Relaxed structures from a DFT study of SiHN(CH3)2 adsorbed on Ni/Si-terminated NiSi(111)

They can include metastable forms and reference structures, such as a clean host or a free molecule. Learned potentials proposed many of the starting structures, and made any amorphous part.

A slab (C2H7NNi42Si49), relaxed in rev-vdW-DF2 with the first 51 atoms held:
101
Lattice="12.2077 0 0 -3.6401 9.4845 0 0 0 25" pbc="T T F"
Si 10.925 0.632 6
Si 5.643 3.794 6
Si 0.36 6.955 6
Ni 10.224 2.833 6.214
Ni 4.942 5.995 6.214
Ni -0.341 9.156 6.214
Si 5.426 0.475 6.349
Si 0.144 3.637 6.349
Si 7.069 6.798 6.349
Si 1.746 1.488 6.425
Si 8.671 4.65 6.425
Si 3.389 7.811 6.425
Ni 3.874 2.291 6.56
Ni -1.409 5.453 6.56
Ni 5.516 8.614 6.56
Si 8.455 1.331 6.774
Si 3.172 4.492 6.774
Si -2.11 7.654 6.774
Ni 6.365 2.25 7.511
Ni 1.083 5.412 7.511
Ni 8.008 8.573 7.511
Ni -0.119 1.743 7.78
Ni 6.806 4.905 7.78
Ni 1.523 8.066 7.78
Si 9.998 2.662 8.517
Si 4.716 5.824 8.517
Si -0.567 8.985 8.517
Ni 2.372 1.702 8.731
Ni 9.297 4.863 8.731
Ni 4.015 8.025 8.731
Si 6.102 0.357 8.942
Si 4.499 2.505 8.866
Si 0.82 3.518 8.942
Si -0.783 5.667 8.866
Si 7.745 6.68 8.942
Si 6.142 8.828 8.866
Ni 8.229 1.16 9.077
Ni 2.947 4.321 9.077
Ni -2.336 7.483 9.077
Si 0.603 0.2 9.291
Si 7.528 3.361 9.291
Si 2.246 6.522 9.291
Ni 10.721 1.119 10.028
Ni 5.438 4.28 10.028
Ni 0.156 7.441 10.028
Ni 4.236 0.612 10.296
Ni -1.046 3.773 10.296
Ni 5.879 6.934 10.296
Si 2.147 1.531 11.033
Si 9.072 4.692 11.033
Si 3.789 7.854 11.033
Ni 8.371 6.887 11.227
Ni 6.707 0.564 11.283
Ni 1.438 3.715 11.286
Si 8.856 1.325 11.417
Si 5.184 2.386 11.423
Si 3.574 4.524 11.385
Si -1.709 7.674 11.408
Si -0.116 5.541 11.472
Si 6.821 8.688 11.49
Ni 0.389 0.041 11.636
Ni 7.31 3.17 11.576
Ni 2.018 6.33 11.576
Si -0.319 2.241 11.814
Si 6.613 5.391 11.781
Si 1.329 8.54 11.775
Ni 9.75 3.124 12.511
Ni 4.492 6.304 12.535
Ni -0.8 9.444 12.573
Ni 3.315 2.599 12.782
Ni -1.996 5.745 12.835
Ni 4.926 8.915 12.863
Ni 5.737 2.477 13.65
Si 8.182 6.579 13.611
Si 6.528 0.229 13.687
Si 1.379 3.574 13.727
Ni 0.442 5.676 13.733
Ni 7.327 8.81 13.73
Si 7.867 3.175 13.928
Si 4.266 4.396 13.911
Si 2.588 6.388 13.927
Ni -0.584 1.814 13.974
Ni 6.45 4.996 13.971
Si -1.074 7.506 13.988
Ni 1.116 8.175 13.962
Si -2.735 9.343 14.037
Si 9.454 1.219 14.061
Si 4.163 0.943 14.216
Si -1.101 4.031 14.188
Si 5.822 7.196 14.274
Si 1.508 1.787 15.294
N 3.297 1.319 15.91
H 3.847 3.375 16.118
H -0.888 8.777 16.316
H 1.002 2.067 16.685
C 3.9 2.437 16.687
C 3.226 0.141 16.824
H 4.957 2.219 16.904
H 0.604 9.334 17.124
H 3.342 2.56 17.628
H 2.64 0.408 17.716

A slab (C2H7NNi42Si49), relaxed in rev-vdW-DF2 with the first 51 atoms held:
101
Lattice="12.2077 0 0 -3.6401 9.4845 0 0 0 25" pbc="T T F"
Si 10.925 0.632 6
Si 5.643 3.794 6
Si 0.36 6.955 6
Ni 10.224 2.833 6.214
Ni 4.942 5.995 6.214
Ni -0.341 9.156 6.214
Si 5.426 0.475 6.349
Si 0.144 3.637 6.349
Si 7.069 6.798 6.349
Si 1.746 1.488 6.425
Si 8.671 4.65 6.425
Si 3.389 7.811 6.425
Ni 3.874 2.291 6.56
Ni -1.409 5.453 6.56
Ni 5.516 8.614 6.56
Si 8.455 1.331 6.774
Si 3.172 4.492 6.774
Si -2.11 7.654 6.774
Ni 6.365 2.25 7.511
Ni 1.083 5.412 7.511
Ni 8.008 8.573 7.511
Ni -0.119 1.743 7.78
Ni 6.806 4.905 7.78
Ni 1.523 8.066 7.78
Si 9.998 2.662 8.517
Si 4.716 5.824 8.517
Si -0.567 8.985 8.517
Ni 2.372 1.702 8.731
Ni 9.297 4.863 8.731
Ni 4.015 8.025 8.731
Si 6.102 0.357 8.942
Si 4.499 2.505 8.866
Si 0.82 3.518 8.942
Si -0.783 5.667 8.866
Si 7.745 6.68 8.942
Si 6.142 8.828 8.866
Ni 8.229 1.16 9.077
Ni 2.947 4.321 9.077
Ni -2.336 7.483 9.077
Si 0.603 0.2 9.291
Si 7.528 3.361 9.291
Si 2.246 6.522 9.291
Ni 10.721 1.119 10.028
Ni 5.438 4.28 10.028
Ni 0.156 7.441 10.028
Ni 4.236 0.612 10.296
Ni -1.046 3.773 10.296
Ni 5.879 6.934 10.296
Si 2.147 1.531 11.033
Si 9.072 4.692 11.033
Si 3.789 7.854 11.033
Ni 1.439 3.706 11.235
Ni 8.372 6.886 11.221
Ni 6.724 0.58 11.252
Si 8.869 1.352 11.418
Si 3.577 4.494 11.418
Si -1.709 7.665 11.431
Si 5.172 2.384 11.473
Si -0.116 5.527 11.46
Si 6.824 8.685 11.489
Ni 0.396 0.01 11.588
Ni 7.302 3.171 11.591
Ni 2.039 6.323 11.578
Si 1.365 8.545 11.714
Si -0.358 2.233 11.79
Si 6.63 5.397 11.794
Ni 4.52 6.288 12.523
Ni 9.738 3.157 12.557
Ni -0.811 9.43 12.59
Ni 4.944 8.933 12.847
Ni 3.278 2.586 12.857
Ni -1.991 5.787 12.874
Si 1.229 3.382 13.607
Si 8.212 6.651 13.635
Si 6.574 0.271 13.656
Ni 5.711 2.488 13.728
Ni 0.513 5.621 13.669
Ni 7.38 8.886 13.716
Si 0.882 0.393 13.911
Si 2.646 6.269 13.948
Ni 1.269 8.098 13.859
Ni -0.65 1.979 13.991
Si 7.839 3.216 13.955
Si 4.253 4.37 14.004
Ni 6.439 5.03 13.985
Si -0.895 7.421 14.025
Si 9.427 1.244 14.05
Si 4.2 0.857 14.184
Si 5.861 7.242 14.239
Si -1.119 4.155 14.268
Si -1.611 8.906 15.668
N 3.499 0.594 15.991
H 2.234 2.312 16.005
H 1.234 8.515 16.455
C 3.021 1.861 16.624
H 3.864 2.565 16.709
C 0.883 9.462 16.889
H 5.378 0.663 16.993
H -2.125 8.689 17.065
H 2.621 1.643 17.626
H 0.436 9.279 17.878

A slab (C2H7NNi42Si49), relaxed in rev-vdW-DF2 with the first 51 atoms held:
101
Lattice="12.2077 0 0 -3.6401 9.4845 0 0 0 25" pbc="T T F"
Si 10.925 0.632 6
Si 5.643 3.794 6
Si 0.36 6.955 6
Ni 10.224 2.833 6.214
Ni 4.942 5.995 6.214
Ni -0.341 9.156 6.214
Si 5.426 0.475 6.349
Si 0.144 3.637 6.349
Si 7.069 6.798 6.349
Si 1.746 1.488 6.425
Si 8.671 4.65 6.425
Si 3.389 7.811 6.425
Ni 3.874 2.291 6.56
Ni -1.409 5.453 6.56
Ni 5.516 8.614 6.56
Si 8.455 1.331 6.774
Si 3.172 4.492 6.774
Si -2.11 7.654 6.774
Ni 6.365 2.25 7.511
Ni 1.083 5.412 7.511
Ni 8.008 8.573 7.511
Ni -0.119 1.743 7.78
Ni 6.806 4.905 7.78
Ni 1.523 8.066 7.78
Si 9.998 2.662 8.517
Si 4.716 5.824 8.517
Si -0.567 8.985 8.517
Ni 2.372 1.702 8.731
Ni 9.297 4.863 8.731
Ni 4.015 8.025 8.731
Si 6.102 0.357 8.942
Si 4.499 2.505 8.866
Si 0.82 3.518 8.942
Si -0.783 5.667 8.866
Si 7.745 6.68 8.942
Si 6.142 8.828 8.866
Ni 8.229 1.16 9.077
Ni 2.947 4.321 9.077
Ni -2.336 7.483 9.077
Si 0.603 0.2 9.291
Si 7.528 3.361 9.291
Si 2.246 6.522 9.291
Ni 10.721 1.119 10.028
Ni 5.438 4.28 10.028
Ni 0.156 7.441 10.028
Ni 4.236 0.612 10.296
Ni -1.046 3.773 10.296
Ni 5.879 6.934 10.296
Si 2.147 1.531 11.033
Si 9.072 4.692 11.033
Si 3.789 7.854 11.033
Ni 1.456 3.709 11.206
Ni 8.377 6.893 11.225
Ni 6.707 0.571 11.283
Si 8.856 1.334 11.415
Si 3.572 4.506 11.419
Si -1.702 7.685 11.405
Si 5.143 2.386 11.468
Si -0.113 5.534 11.476
Si 6.834 8.692 11.484
Ni 0.402 0.041 11.639
Ni 7.3 3.17 11.575
Ni 2.017 6.331 11.582
Si -0.323 2.235 11.789
Si 6.62 5.391 11.778
Si 1.34 8.542 11.754
Ni 9.765 3.131 12.512
Ni 4.503 6.301 12.523
Ni -0.776 9.454 12.581
Ni -1.996 5.751 12.824
Ni 4.953 8.91 12.852
Ni 3.262 2.59 12.97
Si 1.202 3.592 13.51
Si 8.192 6.58 13.607
Si 6.586 0.202 13.686
Ni 5.771 2.47 13.652
Ni 0.407 5.696 13.747
Ni 7.348 8.824 13.735
Si 7.895 3.183 13.928
Si 2.584 6.311 13.947
Ni 1.154 8.129 13.924
Si 9.492 1.228 14.035
Ni -0.535 1.859 13.96
Si 4.283 4.427 13.968
Ni 6.469 4.994 13.969
Si -1.074 7.52 13.97
Si -2.722 9.361 14.052
Si 4.288 0.871 14.228
Si -1.166 4.063 14.278
Si 5.838 7.194 14.258
Si 1.821 1.831 15.029
N 3.498 1.189 15.915
H 4.258 3.172 16.163
H -0.867 8.693 16.25
H 1.4 2.488 16.323
C 4.14 2.245 16.738
C 3.232 0.033 16.808
H 5.137 1.909 17.064
H 0.539 9.165 17.246
H 2.55 0.35 17.613
H 3.509 2.446 17.617

A slab (C2H7NNi42Si49), relaxed in rev-vdW-DF2 with the first 51 atoms held:
101
Lattice="12.2077 0 0 -3.6401 9.4845 0 0 0 25" pbc="T T F"
Si 10.925 0.632 6
Si 5.643 3.794 6
Si 0.36 6.955 6
Ni 10.224 2.833 6.214
Ni 4.942 5.995 6.214
Ni -0.341 9.156 6.214
Si 5.426 0.475 6.349
Si 0.144 3.637 6.349
Si 7.069 6.798 6.349
Si 1.746 1.488 6.425
Si 8.671 4.65 6.425
Si 3.389 7.811 6.425
Ni 3.874 2.291 6.56
Ni -1.409 5.453 6.56
Ni 5.516 8.614 6.56
Si 8.455 1.331 6.774
Si 3.172 4.492 6.774
Si -2.11 7.654 6.774
Ni 6.365 2.25 7.511
Ni 1.083 5.412 7.511
Ni 8.008 8.573 7.511
Ni -0.119 1.743 7.78
Ni 6.806 4.905 7.78
Ni 1.523 8.066 7.78
Si 9.998 2.662 8.517
Si 4.716 5.824 8.517
Si -0.567 8.985 8.517
Ni 2.372 1.702 8.731
Ni 9.297 4.863 8.731
Ni 4.015 8.025 8.731
Si 6.102 0.357 8.942
Si 4.499 2.505 8.866
Si 0.82 3.518 8.942
Si -0.783 5.667 8.866
Si 7.745 6.68 8.942
Si 6.142 8.828 8.866
Ni 8.229 1.16 9.077
Ni 2.947 4.321 9.077
Ni -2.336 7.483 9.077
Si 0.603 0.2 9.291
Si 7.528 3.361 9.291
Si 2.246 6.522 9.291
Ni 10.721 1.119 10.028
Ni 5.438 4.28 10.028
Ni 0.156 7.441 10.028
Ni 4.236 0.612 10.296
Ni -1.046 3.773 10.296
Ni 5.879 6.934 10.296
Si 2.147 1.531 11.033
Si 9.072 4.692 11.033
Si 3.789 7.854 11.033
Ni 6.729 0.558 11.228
Ni 1.426 3.719 11.286
Si 8.856 1.344 11.415
Si 3.579 4.474 11.425
Si -0.069 5.546 11.402
Ni 8.342 6.897 11.387
Si -1.706 7.677 11.371
Si 6.808 8.717 11.448
Si 5.172 2.36 11.488
Ni 0.387 0.002 11.562
Ni 7.311 3.187 11.621
Ni 2.041 6.324 11.572
Si -0.32 2.21 11.782
Si 6.612 5.38 11.816
Si 1.337 8.548 11.782
Ni 4.476 6.278 12.514
Ni 9.757 3.117 12.573
Ni -0.796 9.45 12.554
Ni -1.937 5.713 12.7
Ni 3.278 2.579 12.862
Ni 4.953 8.895 12.853
Si 6.546 0.22 13.619
Ni 0.465 5.617 13.644
Ni 5.69 2.439 13.715
Si 1.238 3.389 13.684
Ni 7.424 8.855 13.691
Si 0.978 0.24 13.884
Si 2.595 6.333 13.919
Si 8.74 7.02 13.933
Si -0.989 7.499 13.883
Si 9.483 1.191 13.993
Ni -0.564 1.898 13.983
Si 7.822 3.066 14.005
Ni 6.318 4.873 13.986
Si 6.02 7.116 14.019
Ni 1.169 8.139 13.972
Si 4.153 4.344 14.085
Si -1.165 4.13 14.235
Si 4.182 0.856 14.288
Si 8.353 5.124 15.292
N 10.126 4.519 15.906
H -1.4 6.535 16.146
H 9.477 2.519 16.295
H 7.854 5.337 16.699
C -1.429 5.593 16.709
C 9.994 3.338 16.809
H -0.397 5.303 16.956
H 10.994 2.991 17.11
H -2.005 5.75 17.634
H 9.418 3.629 17.701

A slab (C2H7NNi42Si49), relaxed in rev-vdW-DF2 with the first 51 atoms held:
101
Lattice="12.2077 0 0 -3.6401 9.4845 0 0 0 25" pbc="T T F"
Si 10.925 0.632 6
Si 5.643 3.794 6
Si 0.36 6.955 6
Ni 10.224 2.833 6.214
Ni 4.942 5.995 6.214
Ni -0.341 9.156 6.214
Si 5.426 0.475 6.349
Si 0.144 3.637 6.349
Si 7.069 6.798 6.349
Si 1.746 1.488 6.425
Si 8.671 4.65 6.425
Si 3.389 7.811 6.425
Ni 3.874 2.291 6.56
Ni -1.409 5.453 6.56
Ni 5.516 8.614 6.56
Si 8.455 1.331 6.774
Si 3.172 4.492 6.774
Si -2.11 7.654 6.774
Ni 6.365 2.25 7.511
Ni 1.083 5.412 7.511
Ni 8.008 8.573 7.511
Ni -0.119 1.743 7.78
Ni 6.806 4.905 7.78
Ni 1.523 8.066 7.78
Si 9.998 2.662 8.517
Si 4.716 5.824 8.517
Si -0.567 8.985 8.517
Ni 2.372 1.702 8.731
Ni 9.297 4.863 8.731
Ni 4.015 8.025 8.731
Si 6.102 0.357 8.942
Si 4.499 2.505 8.866
Si 0.82 3.518 8.942
Si -0.783 5.667 8.866
Si 7.745 6.68 8.942
Si 6.142 8.828 8.866
Ni 8.229 1.16 9.077
Ni 2.947 4.321 9.077
Ni -2.336 7.483 9.077
Si 0.603 0.2 9.291
Si 7.528 3.361 9.291
Si 2.246 6.522 9.291
Ni 10.721 1.119 10.028
Ni 5.438 4.28 10.028
Ni 0.156 7.441 10.028
Ni 4.236 0.612 10.296
Ni -1.046 3.773 10.296
Ni 5.879 6.934 10.296
Si 2.147 1.531 11.033
Si 9.072 4.692 11.033
Si 3.789 7.854 11.033
Ni 8.39 6.89 11.201
Ni 6.691 0.563 11.307
Ni 1.429 3.723 11.329
Si 8.852 1.319 11.415
Si 5.202 2.396 11.368
Si 3.574 4.524 11.432
Si -1.682 7.691 11.429
Si -0.119 5.54 11.484
Ni 2.021 6.317 11.547
Si 6.81 8.68 11.507
Ni 7.341 3.176 11.573
Ni -3.262 9.483 11.56
Si -0.335 2.198 11.79
Si 6.639 5.405 11.775
Si 1.295 8.522 11.814
Ni 9.784 3.125 12.514
Ni 2.803 0.001 12.641
Ni 4.461 6.292 12.638
Ni 3.342 2.577 12.715
Ni -1.993 5.775 12.849
Ni 4.91 8.907 12.869
Ni 5.812 2.462 13.549
Si 8.217 6.679 13.598
Si 6.514 0.212 13.695
Si 1.181 3.382 13.711
Ni 0.469 5.691 13.709
Ni 7.316 8.859 13.749
Si 0.858 0.084 13.904
Si 7.916 3.171 13.944
Si 4.444 4.327 13.944
Si 2.542 6.627 13.856
Si 9.458 1.228 14.029
Ni -0.575 1.868 13.988
Ni 6.562 5.021 13.966
Si -1.116 7.546 14.041
Ni 1.027 8.285 14.04
Si 4.162 1.052 14.259
Si -1.145 4.088 14.255
Si 5.853 7.202 14.311
Si 2.81 3.539 15.368
N 3.566 1.856 15.946
H 1.622 0.996 16.156
H 5.503 2.679 16.309
C 2.567 1.056 16.713
H 2.422 4.081 16.72
C 4.739 2.099 16.842
H 2.956 0.039 16.878
H 5.168 1.133 17.151
H 2.376 1.541 17.683
H 4.406 2.653 17.733
